Relaxed structures: P63/mmc MoSe2(0001) on R-3m KNdS2(0001)

7 cells of MoSe2(0001) on 4 of KNdS2(0001), with [41-50] along [1-210]; the film is strained by −4.7% and −4.7% in the plane and +2.9% along its normal. The learned potential PET-MAD placed the film on the substrate, for up to three pairs of terminations. DFT then relaxed up to 6 Å on each side of the interface, with the rest of the substrate held and the rest of the film rigid, and the same atoms of each slab alone.

The interface (12 K, 28 Mo, 12 Nd, 24 S and 56 Se atoms), relaxed in r2SCAN+rVV10:
132
Lattice="-8.3442 0 0 4.1721 -7.2263 0 0 0 61.44" pbc="T T F"
K -2.116 -3.63 6.771
K -4.202 -0.017 6.771
S -0.027 -4.831 8.547
S -2.113 -1.218 8.547
S -4.156 -4.806 8.611
S -6.242 -1.193 8.611
Nd 2.099 -6.014 10.124
Nd 0.013 -2.401 10.124
Nd -2.103 -6.029 10.205
Nd -4.189 -2.416 10.205
S 0.022 -7.211 11.757
S -2.064 -3.598 11.757
S 2.062 -3.626 11.753
S -0.024 -0.013 11.753
K -4.172 -4.817 13.829
K 0 -4.817 13.829
K -6.258 -1.204 13.829
K -2.086 -1.204 13.829
S -2.086 -6.022 15.936
S 2.086 -6.022 15.936
S -4.172 -2.409 15.936
S 0 -2.409 15.936
Nd -2.086 -3.613 17.474
Nd 2.086 -3.613 17.474
Nd -4.172 0 17.474
Nd 0 0 17.474
S -4.172 -4.817 19.011
S 0 -4.817 19.011
S -6.258 -1.204 19.011
S -2.086 -1.204 19.011
K -2.086 -6.022 21.118
K 2.086 -6.022 21.118
K -4.172 -2.409 21.118
K 0 -2.409 21.118
S -4.142 -7.216 23.211
S -6.23 -3.6 23.216
S -2.093 -3.625 23.198
S -4.19 -0.011 23.204
Nd 0.025 -4.808 24.724
Nd -2.062 -1.195 24.713
Nd -4.177 -4.828 24.784
Nd -6.275 -1.217 24.803
S 2.091 -6.029 26.233
S -2.05 -6.016 26.302
S -4.149 -2.395 26.285
S -0.024 -2.423 26.256
K 0.109 -7.212 28.093
K -2.1 -3.606 28.096
Se 1.755 -5.914 31.028
Se -3.617 -4.885 31.034
Se -0.621 -3.854 31.049
Se -5.998 -2.818 31.02
Se -3.018 -1.787 31.035
Se -0.036 -0.757 31.019
Se -1.245 -6.945 31.055
Mo 3.537 -6.267 32.741
Mo 1.164 -4.193 32.746
Mo -4.219 -3.162 32.744
Mo -1.226 -2.123 32.744
Mo -6.604 -1.108 32.746
Mo -3.612 -0.064 32.746
Mo -1.832 -5.223 32.753
Se -1.231 -6.95 34.459
Se 1.753 -5.918 34.461
Se -3.619 -4.883 34.46
Se -0.629 -3.849 34.461
Se -5.996 -2.819 34.467
Se -3.017 -1.787 34.458
Se -0.039 -0.754 34.465
Se 3.538 -6.259 37.726
Se -1.826 -5.227 37.726
Se 1.155 -4.194 37.726
Se -4.21 -3.162 37.726
Se -1.23 -2.13 37.726
Se -6.594 -1.097 37.726
Se -3.614 -0.065 37.726
Mo -1.23 -6.947 39.439
Mo 1.751 -5.914 39.439
Mo -3.613 -4.882 39.439
Mo -0.634 -3.85 39.439
Mo -5.998 -2.817 39.439
Mo -3.018 -1.785 39.439
Mo -0.037 -0.753 39.439
Se 3.539 -6.259 41.152
Se -1.825 -5.226 41.152
Se 1.155 -4.194 41.152
Se -4.21 -3.162 41.152
Se -1.229 -2.129 41.152
Se -6.594 -1.097 41.152
Se -3.614 -0.065 41.152
Se -1.229 -6.954 44.479
Se 1.751 -5.921 44.479
Se -3.613 -4.889 44.479
Se -0.633 -3.857 44.479
Se -5.998 -2.825 44.479
Se -3.017 -1.792 44.479
Se -0.037 -0.76 44.479
Mo 3.538 -6.266 46.191
Mo -1.826 -5.234 46.191
Mo 1.154 -4.201 46.191
Mo -4.21 -3.169 46.191
Mo -1.23 -2.137 46.191
Mo -6.594 -1.104 46.191
Mo -3.614 -0.072 46.191
Se -1.229 -6.953 47.903
Se 1.751 -5.92 47.903
Se -3.613 -4.888 47.903
Se -0.633 -3.856 47.903
Se -5.997 -2.823 47.903
Se -3.017 -1.791 47.903
Se -0.037 -0.759 47.903
Se 3.542 -6.258 51.231
Se -1.822 -5.226 51.231
Se 1.158 -4.193 51.231
Se -4.206 -3.161 51.231
Se -1.226 -2.129 51.231
Se -6.59 -1.096 51.231
Se -3.61 -0.064 51.231
Mo -1.226 -6.945 52.935
Mo 1.754 -5.913 52.935
Mo -3.61 -4.881 52.935
Mo -0.63 -3.848 52.935
Mo -5.994 -2.816 52.935
Mo -3.014 -1.784 52.935
Mo -0.034 -0.751 52.935
Se 3.543 -6.256 54.648
Se -1.821 -5.224 54.648
Se 1.159 -4.191 54.648
Se -4.206 -3.159 54.648
Se -1.225 -2.127 54.648
Se -6.59 -1.095 54.648
Se -3.61 -0.062 54.648

The strained slab of P63/mmc MoSe2(0001) alone (28 Mo and 56 Se atoms), relaxed in r2SCAN+rVV10:
84
Lattice="-8.3442 0 0 4.1721 -7.2263 0 0 0 38.4" pbc="T T F"
Se -1.22 -6.954 7.374
Se 1.76 -5.921 7.374
Se -3.605 -4.889 7.374
Se -0.625 -3.857 7.374
Se -5.989 -2.825 7.374
Se -3.009 -1.792 7.373
Se -0.028 -0.76 7.374
Mo 3.546 -6.266 9.085
Mo -1.818 -5.233 9.085
Mo 1.163 -4.201 9.085
Mo -4.202 -3.168 9.085
Mo -1.222 -2.135 9.085
Mo -6.586 -1.104 9.085
Mo -3.606 -0.071 9.085
Se -1.22 -6.954 10.799
Se 1.76 -5.922 10.799
Se -3.605 -4.889 10.799
Se -0.624 -3.857 10.799
Se -5.988 -2.825 10.799
Se -3.009 -1.792 10.799
Se -0.028 -0.76 10.799
Se 3.541 -6.265 14.113
Se -1.823 -5.232 14.113
Se 1.157 -4.2 14.113
Se -4.208 -3.168 14.113
Se -1.227 -2.135 14.113
Se -6.591 -1.103 14.113
Se -3.612 -0.071 14.113
Mo -1.227 -6.952 15.825
Mo 1.753 -5.92 15.825
Mo -3.611 -4.888 15.825
Mo -0.631 -3.855 15.825
Mo -5.995 -2.823 15.825
Mo -3.015 -1.791 15.825
Mo -0.035 -0.758 15.825
Se 3.541 -6.265 17.539
Se -1.823 -5.232 17.539
Se 1.157 -4.2 17.539
Se -4.207 -3.168 17.539
Se -1.227 -2.135 17.539
Se -6.591 -1.103 17.539
Se -3.611 -0.071 17.539
Se -1.227 -6.96 20.866
Se 1.753 -5.927 20.866
Se -3.611 -4.895 20.866
Se -0.631 -3.862 20.866
Se -5.995 -2.83 20.866
Se -3.015 -1.798 20.866
Se -0.035 -0.765 20.866
Mo 3.541 -6.272 22.577
Mo -1.824 -5.239 22.577
Mo 1.156 -4.207 22.577
Mo -4.208 -3.175 22.577
Mo -1.228 -2.142 22.577
Mo -6.592 -1.11 22.577
Mo -3.612 -0.078 22.577
Se -1.227 -6.958 24.29
Se 1.753 -5.926 24.29
Se -3.611 -4.894 24.29
Se -0.631 -3.861 24.29
Se -5.995 -2.829 24.29
Se -3.015 -1.797 24.29
Se -0.035 -0.764 24.29
Se 3.544 -6.264 27.617
Se -1.82 -5.231 27.617
Se 1.16 -4.199 27.617
Se -4.204 -3.167 27.617
Se -1.224 -2.134 27.617
Se -6.588 -1.102 27.617
Se -3.608 -0.07 27.617
Mo -1.224 -6.951 29.321
Mo 1.756 -5.919 29.321
Mo -3.608 -4.886 29.321
Mo -0.628 -3.854 29.321
Mo -5.992 -2.822 29.321
Mo -3.012 -1.789 29.321
Mo -0.032 -0.757 29.321
Se 3.545 -6.262 31.035
Se -1.819 -5.229 31.035
Se 1.161 -4.197 31.035
Se -4.203 -3.165 31.035
Se -1.223 -2.132 31.035
Se -6.587 -1.1 31.035
Se -3.607 -0.068 31.035
